Relaxed structures: Fm-3m Cu(111) on Pm-3m SmRh(111)

4 cells of Cu(111) on 1 of SmRh(111), with [01-1] along [10-1]; the film is strained by −2.8% and −2.8% in the plane and +1.8% along its normal. The learned potential PET-MAD placed the film on the substrate, for up to three pairs of terminations. DFT then relaxed up to 6 Å on each side of the interface, with the rest of the substrate held and the rest of the film rigid, and the same atoms of each slab alone.

The strained slab of Fm-3m Cu(111) alone (Cu24), relaxed in r2SCAN+rVV10:
24
Lattice="4.9047 0 0 -2.4524 4.2476 0 0 0 24" pbc="T T F"
Cu 2.407 0.026 6.785
Cu 4.86 0.026 6.785
Cu 3.633 2.15 6.785
Cu 1.181 2.15 6.785
Cu 1.176 0.738 8.861
Cu 3.628 0.738 8.861
Cu -0.05 2.862 8.861
Cu 2.402 2.862 8.861
Cu -0.02 1.429 10.951
Cu 2.432 1.43 10.951
Cu -1.247 3.553 10.951
Cu 1.206 3.553 10.951
Cu 2.447 0.006 13.034
Cu 4.899 0.006 13.034
Cu 1.221 2.13 13.034
Cu 3.673 2.13 13.034
Cu 1.225 0.707 15.097
Cu 3.677 0.707 15.097
Cu -0.001 2.831 15.097
Cu 2.451 2.831 15.097
Cu -0.001 1.415 17.166
Cu 2.452 1.415 17.166
Cu -1.227 3.539 17.166
Cu 1.225 3.539 17.166

The interface (Cu24Rh6Sm6), relaxed in r2SCAN+rVV10:
36
Lattice="4.9047 0 0 -2.4524 4.2476 0 0 0 35.84" pbc="T T F"
Rh -0.003 2.824 6.68
Sm 2.451 1.412 7.155
Rh 0.001 0.001 8.186
Sm -0.001 2.83 9.218
Rh 2.449 1.415 10.12
Sm 0 0 11.066
Rh -0.017 2.841 12.204
Sm 2.433 1.426 13.096
Rh 4.888 0.009 14.022
Sm -0.018 2.84 15.105
Rh 2.431 1.425 16.169
Sm 4.888 0.007 16.826
Cu 2.44 0.017 18.699
Cu 1.219 2.124 18.685
Cu 3.654 2.12 18.696
Cu 4.895 0.002 19.343
Cu -0.011 2.829 20.812
Cu 1.254 0.723 21.134
Cu 3.641 0.721 21.142
Cu 2.446 2.788 21.131
Cu -1.187 3.507 23.143
Cu 0.027 1.401 23.158
Cu 2.477 1.392 23.213
Cu 1.244 3.509 23.156
Cu -1.177 2.086 25.256
Cu 1.275 2.086 25.256
Cu -2.403 4.209 25.256
Cu 0.049 4.209 25.256
Cu 1.279 0.662 27.319
Cu 3.732 0.662 27.319
Cu 0.053 2.786 27.319
Cu 2.506 2.786 27.319
Cu 0.054 1.371 29.388
Cu 2.506 1.371 29.388
Cu -1.172 3.495 29.388
Cu 1.28 3.495 29.388
